Relaxed structures: P21/c Ca3WO6(010) on F-43m SiGe(110)

1 cell of Ca3WO6(010) on 2 of SiGe(110), with [100] along [001]; the film is strained by +0.3% and −1.9% in the plane and +0.6% along its normal. The learned potential PET-MAD placed the film on the substrate, for up to three pairs of terminations. DFT then relaxed up to 6 Å on each side of the interface, with the rest of the substrate held and the rest of the film rigid, and the same atoms of each slab alone.

The strained slab of P21/c Ca3WO6(010) alone (21 Ca, 42 O and 7 W atoms), relaxed in r2SCAN+rVV10:
70
Lattice="0 5.5305 0 -7.8213 0 0 0 0 33.6" pbc="T T F"
O -5.588 2.848 7.137
O -1.948 3.388 7.265
O -3.428 0.049 7.598
Ca -7.592 2.374 7.824
Ca -5.593 4.9 7.778
Ca -3.79 2.211 8.187
O -7.804 4.677 8.221
W -1.878 4.886 8.311
O -1.424 1.108 8.944
O -6.221 1.252 9.416
O -5.316 3.858 9.929
O -2.303 4.144 9.891
O -3.891 1.603 10.579
Ca -7.433 5.099 10.618
W -5.655 2.25 10.916
Ca -1.77 2.164 10.98
O -7.455 2.876 11.226
Ca -3.873 4.951 11.393
O -6.016 0.69 12.017
O -1.144 0.392 12.278
O -5.097 3.154 12.571
O -2.135 3.438 12.859
Ca -7.642 2.157 13.523
O -3.513 0.129 13.56
Ca -5.647 5.006 13.88
W -1.737 5.009 13.879
Ca -3.649 2.328 14.236
O -7.782 4.357 14.197
O -1.34 1.048 14.9
O -6.202 1.325 15.191
O -2.289 4.095 15.492
O -5.251 3.811 15.781
Ca -7.561 5.092 16.445
O -3.87 1.593 16.483
W -5.647 2.241 16.802
Ca -1.734 2.243 16.802
O -7.422 2.892 17.122
Ca -3.733 4.921 17.159
O -6.042 0.67 17.821
O -1.182 0.392 18.112
O -5.097 3.154 18.416
O -2.135 3.438 18.704
O -3.513 0.129 19.405
Ca -7.642 2.157 19.368
Ca -5.647 5.006 19.725
W -1.737 5.009 19.724
O -7.782 4.357 20.042
Ca -3.649 2.328 20.081
O -1.34 1.048 20.745
O -6.202 1.325 21.036
O -2.289 4.095 21.337
O -5.272 3.783 21.576
Ca -7.419 5.053 22.211
O -3.836 1.608 22.371
Ca -1.698 2.313 22.634
W -5.639 2.227 22.688
O -7.398 2.877 23.035
Ca -3.859 4.915 22.971
O -1.153 0.333 23.719
O -5.963 0.625 23.674
O -5.069 3.225 24.185
O -2.031 3.351 24.694
W -1.588 5.114 25.295
O -3.485 5.335 25.34
Ca -7.51 2.267 25.44
Ca -3.703 2.091 25.755
Ca -5.692 5.103 25.82
O -0.031 4.433 26.008
O -1.529 1.059 26.368
O -5.703 1.631 26.483

The interface (21 Ca, 24 Ge, 4 H, 42 O, 24 Si and 7 W atoms), relaxed in r2SCAN+rVV10:
122
Lattice="0 5.5305 0 -7.8213 0 0 0 0 57.6" pbc="T T F"
H -5.859 3.64 6.641
H -1.949 3.64 6.641
H -7.807 0.519 6.671
H -3.897 0.519 6.671
Si -7.814 1.399 7.879
Si -3.903 1.399 7.879
Ge -5.858 2.748 7.894
Ge -1.948 2.748 7.894
Ge -7.814 0.002 9.814
Ge -3.903 0.002 9.814
Si -5.86 4.153 9.813
Si -1.95 4.153 9.813
Si -7.819 1.384 11.766
Si -3.908 1.384 11.766
Ge -5.862 2.767 11.768
Ge -1.952 2.767 11.768
Ge -3.911 0 13.722
Ge 0 0 13.722
Si -5.866 4.148 13.722
Si -1.955 4.148 13.722
Si -3.911 1.383 15.678
Si 0 1.383 15.678
Ge -5.866 2.765 15.678
Ge -1.955 2.765 15.678
Ge -3.911 0 17.633
Ge 0 0 17.633
Si -5.866 4.148 17.633
Si -1.955 4.148 17.633
Si -3.911 1.383 19.588
Si 0 1.383 19.588
Ge -5.866 2.765 19.588
Ge -1.955 2.765 19.588
Ge -3.911 0 21.544
Ge 0 0 21.544
Si -5.866 4.148 21.544
Si -1.955 4.148 21.544
Si -3.911 1.383 23.499
Si 0 1.383 23.499
Ge -5.866 2.765 23.499
Ge -1.955 2.765 23.499
Si -1.957 4.176 25.433
Ge -7.797 5.526 25.443
Ge -3.933 0.004 25.477
Si -5.866 4.124 25.472
Ge -1.917 2.703 27.302
Si -7.801 1.345 27.405
Si -3.936 1.439 27.428
Ge -5.884 2.82 27.49
Si -1.931 4.069 29.211
Ge -3.918 5.382 29.233
Ge -0.021 0.14 29.444
Si -6.021 4.136 29.53
O -2.17 3.174 30.629
O -3.342 0.554 31.011
Ca -6.906 2.164 31.751
O -4.718 2.65 31.99
Ca -1.159 4.891 32.023
W -2.969 2.098 32.116
O -1.155 1.523 32.461
Ca -4.813 4.877 32.453
O -2.614 3.646 33.188
O -7.358 3.886 33.326
O -3.418 1.064 33.664
O -6.412 0.836 33.797
Ca -0.897 2.193 34.603
O -5.049 4.215 34.672
W -6.824 4.865 34.925
Ca -2.941 4.846 35.039
Ca -4.944 2.003 35.229
O -0.781 5.502 35.218
O -7.218 3.295 35.949
O -2.324 3.033 36.266
O -6.284 0.272 36.541
O -3.322 0.556 36.829
O -4.7 2.777 37.53
Ca -1.008 4.806 37.493
Ca -6.834 2.124 37.85
W -2.924 2.127 37.849
O -1.148 1.476 38.167
Ca -4.836 4.976 38.206
O -2.527 3.697 38.87
O -7.39 3.973 39.161
O -3.477 1.213 39.462
O -6.438 0.929 39.751
Ca -0.927 2.21 40.415
O -5.058 4.242 40.454
W -6.834 4.89 40.772
Ca -2.922 4.892 40.772
O -0.788 0.01 41.092
Ca -4.921 2.039 41.129
O -7.229 3.319 41.791
O -2.369 3.041 42.082
O -6.284 0.272 42.386
O -3.322 0.556 42.675
Ca -1.008 4.806 43.338
O -4.7 2.777 43.375
Ca -6.834 2.124 43.695
W -2.924 2.127 43.694
O -1.148 1.476 44.012
Ca -4.836 4.976 44.051
O -2.527 3.697 44.715
O -7.39 3.973 45.006
O -3.477 1.213 45.307
O -6.379 0.932 45.662
Ca -1.051 2.255 46.294
O -5.093 4.226 46.322
W -6.848 4.898 46.61
Ca -2.948 4.905 46.551
O -0.798 0.06 46.852
Ca -4.726 2.074 47.045
O -7.383 3.357 47.684
O -2.532 3.104 47.879
O -6.348 0.157 48.346
O -3.259 0.606 48.397
Ca -1.236 4.845 48.985
O -4.824 2.739 49.255
Ca -6.903 2.019 49.38
W -2.936 2.105 49.71
Ca -4.519 4.894 49.707
O -1.169 1.452 49.869
O -2.596 3.746 50.454
O -3.736 1.123 50.967

The strained slab of P21/c Ca3WO6(010) alone (21 Ca, 42 O and 7 W atoms), relaxed in r2SCAN+rVV10:
70
Lattice="0 5.5305 0 -7.8213 0 0 0 0 33.6" pbc="T T F"
O -2.142 3.111 6.615
O -3.263 0.492 7.134
O -4.697 2.784 7.738
W -2.932 2.135 7.886
Ca -1.341 4.875 7.851
Ca -6.797 2.213 8.167
O -1.048 1.495 8.339
Ca -4.629 4.929 8.59
O -2.596 3.642 9.185
O -7.338 4.075 9.217
O -3.338 1.144 9.709
O -6.316 0.888 9.878
Ca -1.127 2.174 10.534
O -5.058 4.2 10.723
W -6.835 4.877 10.958
Ca -2.913 4.874 11.026
O -0.768 0.013 11.25
Ca -4.837 1.994 11.271
O -7.291 3.297 11.888
O -2.362 3.055 12.3
O -6.298 0.274 12.562
O -3.336 0.558 12.85
Ca -1.021 4.808 13.514
O -4.714 2.779 13.551
Ca -6.848 2.126 13.871
W -2.938 2.129 13.87
O -1.162 1.478 14.188
Ca -4.85 4.978 14.227
O -2.541 3.699 14.891
O -7.404 3.975 15.182
O -3.49 1.215 15.483
O -6.452 0.931 15.772
Ca -0.941 2.212 16.436
O -5.072 4.244 16.475
W -6.848 4.892 16.793
Ca -2.936 4.894 16.793
O -0.802 0.012 17.113
Ca -4.935 2.041 17.15
O -7.243 3.321 17.812
O -2.383 3.043 18.103
O -6.298 0.274 18.407
O -3.336 0.558 18.696
O -4.714 2.779 19.396
Ca -1.021 4.808 19.359
Ca -6.848 2.126 19.716
W -2.938 2.129 19.715
O -1.162 1.478 20.033
Ca -4.85 4.978 20.072
O -2.541 3.699 20.736
O -7.404 3.975 21.027
O -3.49 1.215 21.328
O -6.393 0.934 21.683
Ca -1.065 2.257 22.315
O -5.106 4.228 22.343
W -6.862 4.9 22.631
Ca -2.962 4.907 22.572
O -0.812 0.062 22.873
Ca -4.739 2.076 23.067
O -7.397 3.359 23.705
O -2.546 3.106 23.9
O -6.361 0.159 24.367
O -3.273 0.608 24.418
Ca -1.25 4.847 25.006
O -4.838 2.741 25.276
Ca -6.917 2.021 25.401
W -2.949 2.107 25.731
Ca -4.533 4.896 25.728
O -1.183 1.454 25.89
O -2.61 3.748 26.475
O -3.75 1.125 26.988
